Relaxed surfaces of PbCdGa6Ag8Mg16S32 (P1)

Miller indices refer to the conventional cell with roughly a = 11.5 Å, b = 11.5 Å, c = 10.9 Å, alpha = 90.0°, beta = 90.0°, gamma = 90.0°. A slab's termination, or an adsorbate's site, needn't be the most stable one. Unless it was free, the lattice is the bulk crystal's, which may come from another functional.

A (01-1) slab (16 Ag, 2 Cd, 12 Ga, 32 Mg, 2 Pb and 64 S atoms), relaxed in r2SCAN with the first 63 atoms held:
128
Lattice="11.5087 0 0 -0.0012 15.8559 0 0 0 28.4398" pbc="T T F"
S 9.964 2.055 11.115
Ag 11.488 -0.001 11.222
Mg 5.804 3.977 11.228
Mg 11.476 3.972 11.153
S 4.458 6.05 11.166
S 10.189 6.053 11.189
Ag 5.777 15.813 11.244
Ga 5.761 7.929 11.259
Ga 11.498 7.926 11.26
S 10.192 9.8 11.325
Mg 5.797 11.896 11.278
S 4.469 9.812 11.359
Mg 11.481 11.881 11.353
S 4.198 13.781 11.397
S 9.966 13.796 11.401
Mg 8.564 1.836 13.118
S 1.429 3.841 13.147
S 1.299 7.898 13.133
S 7.057 7.908 13.144
Cd 2.983 1.744 13.204
S 7.121 3.737 13.221
Ag 8.542 5.817 13.165
Mg 2.884 9.774 13.219
Mg 8.62 9.792 13.219
S 1.572 11.844 13.188
S 7.325 11.867 13.2
Ag 2.976 5.941 13.253
Ga 2.873 13.727 13.255
Ga 8.625 13.736 13.257
S 1.489 15.547 13.282
S 7.303 15.597 13.313
S 10.061 1.685 15.126
S 4.172 13.7 15.127
S 9.929 13.701 15.141
S 4.419 1.753 15.216
Mg 5.769 3.759 15.226
Pb 11.5 3.759 15.209
Mg 5.715 7.732 15.215
Mg 0.018 7.809 15.216
Ag 0.005 11.676 15.219
Ag 5.747 11.676 15.214
Mg 0.015 15.538 15.224
Mg 5.727 15.599 15.22
S 4.383 5.738 15.328
S 10.046 5.82 15.305
S 4.181 9.647 15.282
S 9.933 9.647 15.291
S 1.541 7.743 17.125
S 7.31 7.744 17.105
Ag 2.925 1.577 17.24
S 7.139 3.749 17.217
Mg 2.941 5.73 17.233
Ga 2.887 9.598 17.154
Ga 8.624 9.606 17.171
S 1.58 11.479 17.244
S 7.329 11.479 17.224
Mg 2.886 13.56 17.203
Mg 8.623 13.55 17.211
Ag 8.547 1.663 17.262
S 1.44 3.718 17.277
Mg 8.569 5.655 17.319
S 1.301 15.441 17.304
S 7.06 15.429 17.293
S 4.232 10.074 7
Pb 0.284 12.068 6.971
S 4.002 6.182 7.099
S 9.796 6.234 7.117
S 10.064 10.134 7.137
S 4.263 14.103 7.338
S 10.109 14.103 7.329
S 4.193 2.232 7.351
S 9.938 2.251 7.357
Mg 5.304 8.089 7.648
Mg 5.365 12.026 7.632
Mg 11.129 8.092 7.702
Mg 5.428 0.232 7.845
Mg 11.198 0.282 7.824
Ag 5.423 4.402 7.843
Ag 11.187 4.413 7.849
S 7.401 0.199 9.231
Ga 2.931 2.137 9.203
Ga 8.668 2.118 9.2
Mg 2.889 6.093 9.216
Mg 8.64 6.077 9.205
Ag 3.035 10.104 9.201
Ag 8.674 10.054 9.216
S 1.617 0.259 9.255
S 7.336 3.973 9.322
S 7.114 12.065 9.26
Mg 8.676 13.906 9.272
Mg 2.879 13.992 9.307
S 1.596 3.989 9.357
S 1.34 8.012 9.422
S 7.055 7.979 9.371
S 1.407 12.066 9.391
S 4.277 2.056 11.065
S 4.268 9.497 18.984
S 9.994 9.525 19.02
S 4.444 13.528 19.097
S 10.176 13.537 19.102
S 4.526 1.446 19.249
S 10.253 1.444 19.186
Mg 5.762 3.539 19.19
Mg 0.032 11.481 19.222
Mg 5.807 11.458 19.226
Ga 0.032 15.356 19.232
Ga 5.809 15.355 19.23
Mg 11.457 3.53 19.265
S 4.239 5.498 19.311
S 10.01 5.514 19.309
Ag 5.942 7.537 19.301
Ag 0.18 7.579 19.324
Mg 2.572 1.408 20.594
Mg 8.31 1.439 20.568
Ag 2.495 13.203 20.629
Ga 2.507 5.463 20.699
Ga 8.268 5.467 20.703
Cd 2.459 9.421 20.711
Mg 8.295 9.392 20.735
Ag 8.227 13.161 20.657
S 1.24 15.394 21.108
S 7.036 15.386 21.096
S 1.514 3.531 21.154
S 7.265 3.556 21.175
S 6.944 11.196 21.303
S 7.332 7.276 21.445
S 1.118 11.319 21.354
S 1.517 7.215 21.498

A (011) slab (16 Ag, 2 Cd, 12 Ga, 32 Mg, 2 Pb and 64 S atoms), relaxed in r2SCAN with the first 64 atoms held:
128
Lattice="11.5087 0 0 0.0008 15.8575 0 0 0 28.4549" pbc="T T F"
S 1.49 6.331 11.09
S 7.304 6.302 11.141
S 1.302 2.309 11.207
S 7.061 2.319 11.195
Mg 0.016 4.391 11.188
Mg 5.728 4.399 11.249
Ag 5.778 8.38 11.241
Ga 5.761 0.439 11.286
Ga 11.498 0.438 11.283
Ag 11.488 8.405 11.282
Mg 5.716 12.336 11.309
S 1.542 10.429 11.427
S 7.311 10.449 11.426
Mg 0.019 12.339 11.387
S 1.3 14.424 11.36
S 7.058 14.413 11.37
Cd 2.983 6.523 13.134
S 4.469 0.444 13.172
S 10.192 0.478 13.158
Ag 2.925 2.484 13.192
S 10.061 4.6 13.183
Mg 8.564 6.614 13.222
S 4.182 12.376 13.226
S 9.934 12.366 13.226
Mg 2.885 14.442 13.238
Ag 8.547 2.467 13.279
S 4.418 4.514 13.255
S 9.964 8.626 13.329
S 4.267 8.692 13.324
Ga 2.887 10.504 13.281
Ga 8.625 10.487 13.29
Mg 8.621 14.443 13.256
S 7.121 6.617 15.126
Mg 5.797 0.641 15.248
Mg 11.481 0.566 15.237
S 1.429 6.697 15.225
Mg 11.476 8.694 15.245
S 1.581 10.518 15.164
S 7.33 10.538 15.163
Ag 0.005 12.551 15.248
Ag 5.748 12.556 15.248
S 1.44 2.566 15.332
Mg 5.769 4.616 15.259
Pb 11.499 4.633 15.258
Mg 5.804 8.62 15.254
S 1.572 14.588 15.302
S 7.326 14.578 15.326
S 7.138 2.627 15.36
S 4.198 0.627 17.137
S 9.966 0.624 17.152
S 4.383 4.624 17.241
Ag 8.542 6.789 17.199
Mg 2.887 10.676 17.239
Mg 8.624 10.666 17.23
Ga 2.873 14.627 17.186
Ga 8.626 14.625 17.196
Mg 8.569 2.632 17.268
Mg 2.941 2.722 17.339
S 10.046 4.652 17.321
Ag 2.976 6.708 17.328
S 4.458 8.797 17.32
S 10.189 8.775 17.325
S 9.93 12.742 17.265
S 4.173 12.756 17.264
S 7.257 14.162 7.007
S 1.746 2.154 7.145
S 7.49 2.193 7.117
Pb 11.309 12.183 7.066
S 1.446 14.178 7.074
S 1.593 6.137 7.349
S 7.31 6.146 7.397
S 1.434 10.124 7.365
S 7.232 10.145 7.365
Mg 0.359 0.33 7.71
Mg 6.188 0.287 7.669
Mg 6.122 12.22 7.671
Ag 0.346 3.977 7.86
Ag 6.078 3.971 7.871
Mg 0.325 8.089 7.857
Mg 6.083 8.151 7.873
Mg 2.877 2.296 9.248
Mg 8.61 2.284 9.232
Ga 8.589 6.235 9.237
Ga 2.836 6.257 9.212
Ag 8.458 14.14 9.202
Ag 2.775 14.2 9.196
S 9.894 8.124 9.265
S 4.119 8.168 9.27
Mg 8.621 10.241 9.33
Mg 2.862 10.32 9.324
S 4.376 12.194 9.303
S 4.449 0.388 9.405
S 10.159 0.363 9.435
S 4.174 4.409 9.361
S 9.924 4.378 9.363
S 10.092 12.178 9.422
S 1.486 14.717 19.012
S 7.263 14.716 19.046
S 1.307 10.694 19.118
S 7.084 10.689 19.129
Mg 5.743 4.843 19.222
S 1.243 6.925 19.229
S 6.997 6.921 19.247
Mg 5.726 12.748 19.245
Ag 5.572 0.82 19.323
S 1.508 2.852 19.342
S 7.254 2.877 19.332
Mg 0.049 4.831 19.3
Ga 5.716 8.871 19.256
Ga 11.453 8.867 19.257
Mg 11.452 12.762 19.265
Ag 11.321 0.808 19.36
Mg 8.934 6.942 20.62
Mg 3.191 6.953 20.601
Ga 3.254 2.926 20.732
Ga 8.983 2.885 20.725
Ag 3.255 11.033 20.653
Ag 9.043 11.044 20.687
Cd 3.298 14.808 20.735
Mg 8.958 14.832 20.767
S 4.498 8.837 21.127
S 10.246 8.823 21.131
S 4.244 4.845 21.205
S 9.985 4.809 21.186
S 10.305 13.027 21.332
S 4.639 12.911 21.375
S 9.921 1.089 21.489
S 4.236 1.158 21.508

A (011) slab (16 Ag, 2 Cd, 12 Ga, 32 Mg, 2 Pb and 64 S atoms), relaxed in r2SCAN with the first 64 atoms held:
128
Lattice="11.5087 0 0 0.0008 15.8575 0 0 0 28.4549" pbc="T T F"
S 1.49 6.331 11.09
S 7.304 6.302 11.141
S 1.302 2.309 11.207
S 7.061 2.319 11.195
Mg 0.016 4.391 11.188
Mg 5.728 4.399 11.249
Ag 5.778 8.38 11.241
Ga 5.761 0.439 11.286
Ga 11.498 0.438 11.283
Ag 11.488 8.405 11.282
Mg 5.716 12.336 11.309
S 1.542 10.429 11.427
S 7.311 10.449 11.426
Mg 0.019 12.339 11.387
S 1.3 14.424 11.36
S 7.058 14.413 11.37
Cd 2.983 6.523 13.134
S 4.469 0.444 13.172
S 10.192 0.478 13.158
Ag 2.925 2.484 13.192
S 10.061 4.6 13.183
Mg 8.564 6.614 13.222
S 4.182 12.376 13.226
S 9.934 12.366 13.226
Mg 2.885 14.442 13.238
Ag 8.547 2.467 13.279
S 4.418 4.514 13.255
S 9.964 8.626 13.329
S 4.267 8.692 13.324
Ga 2.887 10.504 13.281
Ga 8.625 10.487 13.29
Mg 8.621 14.443 13.256
S 7.121 6.617 15.126
Mg 5.797 0.641 15.248
Mg 11.481 0.566 15.237
S 1.429 6.697 15.225
Mg 11.476 8.694 15.245
S 1.581 10.518 15.164
S 7.33 10.538 15.163
Ag 0.005 12.551 15.248
Ag 5.748 12.556 15.248
S 1.44 2.566 15.332
Mg 5.769 4.616 15.259
Pb 11.499 4.633 15.258
Mg 5.804 8.62 15.254
S 1.572 14.588 15.302
S 7.326 14.578 15.326
S 7.138 2.627 15.36
S 4.198 0.627 17.137
S 9.966 0.624 17.152
S 4.383 4.624 17.241
Ag 8.542 6.789 17.199
Mg 2.887 10.676 17.239
Mg 8.624 10.666 17.23
Ga 2.873 14.627 17.186
Ga 8.626 14.625 17.196
Mg 8.569 2.632 17.268
Mg 2.941 2.722 17.339
S 10.046 4.652 17.321
Ag 2.976 6.708 17.328
S 4.458 8.797 17.32
S 10.189 8.775 17.325
S 9.93 12.742 17.265
S 4.173 12.756 17.264
Pb 11.243 12.159 7.001
S 7.26 14.159 7.013
S 1.729 2.141 7.145
S 7.492 2.19 7.122
S 1.455 14.101 7.163
S 1.589 6.128 7.354
S 7.309 6.138 7.401
S 1.414 10.121 7.355
S 7.239 10.132 7.366
Mg 0.389 0.286 7.727
Mg 6.19 0.284 7.671
Mg 6.134 12.207 7.659
Mg 0.32 8.087 7.847
Ag 0.34 3.972 7.864
Ag 6.075 3.966 7.879
Mg 6.081 8.146 7.875
Mg 2.873 2.298 9.239
Mg 8.617 2.277 9.232
Ga 8.589 6.232 9.238
Ga 2.836 6.258 9.213
Ag 8.474 14.122 9.201
S 9.895 8.117 9.268
S 4.115 8.169 9.271
Mg 8.627 10.239 9.332
Mg 2.839 10.319 9.303
S 4.392 12.167 9.296
Ag 2.825 14.172 9.256
S 4.452 0.39 9.408
S 10.164 0.356 9.434
S 4.17 4.407 9.365
S 9.922 4.374 9.367
S 10.104 12.162 9.415
S 1.487 14.714 19.014
S 7.264 14.716 19.049
S 1.307 10.694 19.118
S 7.084 10.689 19.13
Mg 5.744 4.841 19.221
S 1.241 6.925 19.231
S 6.995 6.921 19.248
Mg 5.726 12.749 19.244
Ag 5.57 0.817 19.324
S 1.509 2.85 19.342
S 7.255 2.876 19.334
Mg 0.049 4.828 19.299
Ga 5.715 8.87 19.255
Ga 11.453 8.868 19.255
Mg 11.45 12.761 19.262
Ag 11.321 0.801 19.361
Mg 8.936 6.939 20.615
Mg 3.194 6.954 20.597
Ga 3.251 2.928 20.735
Ga 8.985 2.882 20.725
Ag 3.254 11.039 20.651
Ag 9.037 11.051 20.687
Cd 3.299 14.807 20.737
Mg 8.959 14.827 20.77
S 4.495 8.841 21.126
S 10.241 8.828 21.128
S 4.245 4.845 21.204
S 9.987 4.807 21.186
S 10.311 13.023 21.337
S 4.644 12.91 21.377
S 9.922 1.085 21.489
S 4.236 1.159 21.509

A (101) slab (16 Ag, 2 Cd, 12 Ga, 32 Mg, 2 Pb and 64 S atoms), relaxed in r2SCAN with the first 64 atoms held:
128
Lattice="11.5202 0 0 -0.0009 15.849 0 0 0 28.4869" pbc="T T F"
S 1.59 9.513 11.175
S 7.285 9.559 11.175
Mg 0.054 11.427 11.161
S 1.364 13.424 11.172
S 7.061 13.535 11.201
Mg 5.752 3.503 11.271
Ag 0.022 7.488 11.253
Ag 5.759 7.492 11.295
Mg 5.752 11.471 11.294
Mg 0.002 15.418 11.311
Ga 5.757 15.412 11.294
S 7.058 1.441 11.398
S 1.371 1.562 11.399
Mg 0.056 3.556 11.409
S 7.277 5.419 11.385
S 1.592 5.469 11.395
S 4.243 3.531 13.187
S 9.916 3.532 13.212
S 9.904 7.275 13.226
Mg 2.956 9.34 13.192
Mg 8.562 9.311 13.232
S 10.084 11.271 13.174
Ag 2.914 13.347 13.157
Ag 8.601 13.427 13.249
S 4.447 15.403 13.168
Mg 8.628 1.421 13.308
Mg 2.897 1.479 13.251
Ga 2.921 5.383 13.26
Ga 8.599 5.396 13.254
S 4.225 7.266 13.349
S 10.147 15.413 13.298
S 4.443 11.275 13.365
S 1.634 5.258 15.136
S 7.294 5.375 15.122
Ag 5.763 3.319 15.241
Ag 11.496 3.268 15.231
Cd 11.448 7.121 15.235
S 1.49 9.212 15.183
S 7.063 9.37 15.165
Pb 0.014 11.248 15.242
Ga 5.754 11.245 15.237
Mg 5.764 15.196 15.223
Mg 5.765 7.279 15.263
S 7.072 13.111 15.308
S 1.445 13.325 15.321
Mg 11.462 15.325 15.286
S 1.606 1.271 15.351
S 7.286 1.257 15.358
S 4.448 11.216 17.111
S 4.235 15.208 17.146
Ga 2.915 1.229 17.218
Ga 8.604 1.225 17.215
Mg 2.908 5.141 17.247
Mg 8.609 5.189 17.188
Ag 8.553 9.1 17.241
Mg 8.564 13.172 17.248
S 9.922 15.201 17.187
S 4.238 3.081 17.29
S 9.918 3.092 17.264
S 4.456 7.067 17.323
S 10.071 7.088 17.288
S 10.083 11.209 17.309
Mg 2.952 13.145 17.285
Ag 2.944 9.134 17.351
Pb 11.272 3.654 6.914
S 1.555 1.731 6.971
S 7.093 1.882 7.04
S 1.799 13.573 7.112
S 7.201 13.758 7.175
S 1.431 5.711 7.313
S 7.22 5.553 7.426
S 7.363 9.493 7.375
S 1.613 9.714 7.427
Ag 6.199 11.653 7.748
Cd 0.413 15.519 7.725
Mg 6.028 15.698 7.741
Ga 6.164 3.657 7.856
Mg 6.065 7.606 7.938
Mg 0.352 7.734 7.871
Ag 0.33 11.849 7.914
Ag 2.582 1.612 9.206
Ag 8.53 1.716 9.218
S 4.418 3.638 9.223
Mg 8.55 13.596 9.154
Mg 2.828 5.544 9.255
S 4.121 7.652 9.303
S 9.915 7.694 9.268
Ga 2.892 9.61 9.268
Ga 8.583 9.574 9.252
Mg 2.905 13.49 9.261
S 10.058 15.487 9.335
S 10.203 3.656 9.386
Mg 8.733 5.543 9.402
S 4.272 11.423 9.365
S 9.884 11.461 9.361
S 4.366 15.506 9.475
S 1.551 1.124 19.068
S 7.257 1.143 19.074
S 1.36 5.092 19.093
Mg 11.515 3.089 19.22
S 7.113 5.175 19.151
Mg 5.783 11.039 19.172
Mg 5.741 3.11 19.301
Ga 5.71 6.977 19.263
Mg 11.433 7.01 19.341
S 6.965 8.946 19.251
S 1.3 9.04 19.28
Mg 0.07 11.059 19.322
S 1.55 13.032 19.297
S 7.254 13.014 19.305
Ag 5.562 15.055 19.36
Ag 11.35 15.063 19.35
Ag 3.253 4.709 20.631
Mg 3.226 8.948 20.622
Ag 9.091 4.917 20.748
Mg 8.842 8.955 20.725
Ga 3.276 12.998 20.713
Ga 8.986 13.004 20.707
Mg 8.955 1.03 20.772
Mg 3.242 1.067 20.792
S 4.45 6.977 21.104
S 4.307 11.088 21.14
S 9.969 11.086 21.174
S 10.287 2.865 21.266
S 10.071 7.097 21.326
S 4.624 2.846 21.393
S 4.191 14.793 21.509
S 9.938 14.786 21.486

A (10-1) slab (16 Ag, 2 Cd, 12 Ga, 32 Mg, 2 Pb and 64 S atoms), relaxed in r2SCAN with the first 64 atoms held:
128
Lattice="11.5202 0 0 0.0013 15.8476 0 0 0 28.496" pbc="T T F"
Cd 11.45 11.885 11.132
S 4.458 9.797 11.191
S 10.074 9.833 11.211
S 4.227 13.776 11.173
S 9.906 13.9 11.175
Ag 0.023 0.033 11.281
Mg 5.766 3.981 11.281
Mg 0.004 7.9 11.289
Ga 5.76 7.917 11.282
Mg 5.767 11.866 11.291
Ag 5.762 15.839 11.286
S 9.924 2.021 11.393
S 4.237 2.062 11.398
Mg 11.464 3.926 11.414
S 10.149 5.915 11.393
S 4.449 6.044 11.375
S 1.608 3.959 13.209
S 7.287 3.951 13.196
Mg 8.629 6.007 13.247
S 7.06 7.915 13.163
Ag 8.555 9.99 13.217
S 1.493 12.051 13.216
Mg 2.958 14.046 13.235
Mg 8.564 14.005 13.209
S 1.591 0.222 13.298
S 7.286 0.224 13.344
Ga 2.916 2.092 13.269
Ga 8.606 2.095 13.265
Mg 2.898 6.067 13.302
S 1.372 7.92 13.283
Ag 2.946 9.882 13.257
S 7.065 12.078 13.373
S 4.24 2.122 15.123
S 9.919 2.148 15.132
Mg 0.055 0.341 15.208
Ag 5.765 4.181 15.248
Ag 11.498 4.188 15.197
Mg 5.753 8.155 15.215
Ga 5.757 12.109 15.249
S 4.445 13.979 15.177
S 10.086 14.17 15.163
Mg 5.753 0.21 15.26
S 4.244 6.243 15.348
S 9.917 6.218 15.35
Mg 0.057 8.02 15.275
S 10.086 10.038 15.327
S 4.45 10.235 15.323
Pb 0.017 12.104 15.252
S 7.279 8.146 17.134
S 7.074 12.139 17.117
S 1.366 0.439 17.203
Mg 2.909 2.277 17.177
Mg 8.61 2.339 17.222
S 1.635 4.392 17.179
Ga 2.922 6.271 17.201
Ga 8.601 6.278 17.214
S 1.594 8.139 17.185
Ag 2.916 14.3 17.235
S 7.062 0.416 17.315
S 7.295 4.412 17.295
Mg 2.954 10.167 17.258
Mg 8.567 10.206 17.283
S 1.447 12.138 17.331
Ag 8.603 14.213 17.32
Pb 0.229 3.843 6.944
S 4.412 5.614 7.044
S 10.035 5.825 6.982
S 9.745 9.696 7.132
S 4.352 9.585 7.173
S 10.086 1.779 7.321
S 4.296 1.954 7.425
S 9.918 13.617 7.433
S 4.18 13.864 7.358
Mg 5.51 7.632 7.722
Mg 11.123 7.837 7.668
Ag 5.33 11.702 7.74
Ga 5.355 3.847 7.858
Ag 11.197 11.454 7.894
Mg 11.164 15.599 7.884
Mg 5.467 15.756 7.912
Mg 2.977 9.724 9.141
S 7.101 3.869 9.226
Ag 2.943 5.826 9.215
Ag 8.963 5.91 9.187
Mg 8.611 9.839 9.24
Ga 2.953 13.777 9.234
Mg 8.682 1.956 9.26
S 1.394 7.893 9.259
S 1.688 11.876 9.276
Ga 8.626 13.74 9.258
S 1.61 15.648 9.272
S 7.393 15.698 9.292
Mg 2.794 1.947 9.408
S 1.326 3.835 9.395
S 7.254 11.918 9.367
S 7.155 7.821 9.468
S 4.411 2.307 19.134
S 10.082 2.336 19.132
S 4.258 6.344 19.066
S 9.945 6.412 19.071
Ga 5.801 0.498 19.249
Mg 5.728 12.307 19.17
S 4.528 14.391 19.226
Mg 0.085 0.467 19.307
Cd 0.054 4.36 19.274
Mg 5.775 4.378 19.288
Ag 0.175 8.292 19.349
Ag 5.953 8.285 19.347
S 4.265 10.327 19.313
S 9.957 10.31 19.304
Mg 11.452 12.269 19.335
S 10.222 14.284 19.271
Mg 8.302 14.381 20.615
Ag 8.196 2.744 20.671
Ga 2.533 10.334 20.716
Ga 8.227 10.344 20.714
Mg 2.674 14.38 20.729
Ag 2.485 2.575 20.77
Mg 8.255 6.438 20.788
Mg 2.582 6.459 20.785
S 7.039 0.478 21.107
S 7.201 12.258 21.141
S 1.55 12.25 21.192
S 1.444 0.402 21.292
S 1.312 4.612 21.41
S 6.877 4.655 21.388
S 1.581 8.549 21.486
S 7.301 8.556 21.512
